Relaxed structures from a DFT study of perovskite SrTiO3 with 1 Ba for Sr in 4 formula units; (001) film clamped to the lattice of SrMoO3

They can include metastable forms, forms that only their symmetry keeps from distorting, and reference structures, such as a clean host or a free molecule. Many lattices were held, and may come from another functional. Learned potentials proposed many of the starting structures, and made any amorphous part.

A crystal, started in the perovskite structure (BaSr3Ti4O12), relaxed in PBEsol while clamped as a (001) film:
{"group": "Pmm2", "cell": {"a": 5.588, "b": 7.775, "c": 5.588}, "sites": [["Ba", "1d", 0.5, 0.5, 0.0054], ["O", "1a", 0, 0, 0.9872], ["O", "1b", 0, 0.5, 0.9887], ["O", "1c", 0.5, 0, 0.4879], ["O", "1d", 0.5, 0.5, 0.4932], ["O", "4i", 0.2469, 0.2456, 0.2432], ["O", "4i", 0.2496, 0.2464, 0.7396], ["Sr", "1a", 0, 0, 0.5126], ["Sr", "1b", 0, 0.5, 0.5136], ["Sr", "1c", 0.5, 0, 0.0125], ["Ti", "2g", 0, 0.2477, 0.0162], ["Ti", "2h", 0.5, 0.2477, 0.5151]]}

A crystal, started in the perovskite structure (BaSr3Ti4O12), relaxed in r2SCAN+rVV10 while clamped as a (001) film:
{"group": "Pmm2", "cell": {"a": 5.602, "b": 7.787, "c": 5.602}, "sites": [["Ba", "1d", 0.5, 0.5, 0.0048], ["O", "1a", 0, 0, 0.9887], ["O", "1b", 0, 0.5, 0.9896], ["O", "1c", 0.5, 0, 0.4885], ["O", "1d", 0.5, 0.5, 0.4942], ["O", "4i", 0.2461, 0.2455, 0.2438], ["O", "4i", 0.2501, 0.2458, 0.7397], ["Sr", "1a", 0, 0, 0.5108], ["Sr", "1b", 0, 0.5, 0.5117], ["Sr", "1c", 0.5, 0, 0.0106], ["Ti", "2g", 0, 0.2475, 0.016], ["Ti", "2h", 0.5, 0.2475, 0.515]]}

A crystal, started in the perovskite structure (BaSr3Ti4O12), relaxed in LDA while clamped as a (001) film:
{"group": "Pmm2", "cell": {"a": 5.542, "b": 7.702, "c": 5.542}, "sites": [["Ba", "1d", 0.5, 0.5, 0.0045], ["O", "1a", 0, 0, 0.9893], ["O", "1b", 0, 0.5, 0.9883], ["O", "1c", 0.5, 0, 0.4875], ["O", "1d", 0.5, 0.5, 0.4946], ["O", "4i", 0.2472, 0.2461, 0.245], ["O", "4i", 0.2491, 0.2456, 0.7412], ["Sr", "1a", 0, 0, 0.5109], ["Sr", "1b", 0, 0.5, 0.5117], ["Sr", "1c", 0.5, 0, 0.0108], ["Ti", "2g", 0, 0.2477, 0.0136], ["Ti", "2h", 0.5, 0.2477, 0.5126]]}

A crystal, started in the perovskite structure (BaSr3Ti4O12), relaxed in LDA while clamped as a (001) film:
{"group": "Pm", "cell": {"a": 5.542, "b": 7.7, "c": 5.542, "beta": 90.0}, "sites": [["Ba", "1a", 0.9956, 0, 0.9956], ["O", "1a", 0.5027, 0, 0.0121], ["O", "1a", 0.9839, 0, 0.5051], ["O", "1b", 0.0068, 0.5, 0.5129], ["O", "1b", 0.4826, 0.5, 0.0103], ["O", "2c", 0.2475, 0.2493, 0.2598], ["O", "2c", 0.2492, 0.2485, 0.7542], ["O", "2c", 0.7435, 0.2589, 0.7556], ["O", "2c", 0.7459, 0.26, 0.2577], ["Sr", "1a", 0.4957, 0, 0.4885], ["Sr", "1b", 0.4941, 0.5, 0.4892], ["Sr", "1b", 0.9964, 0.5, 0.9893], ["Ti", "2c", 0.4955, 0.2523, 0.9864], ["Ti", "2c", 0.9956, 0.2523, 0.4873]]}
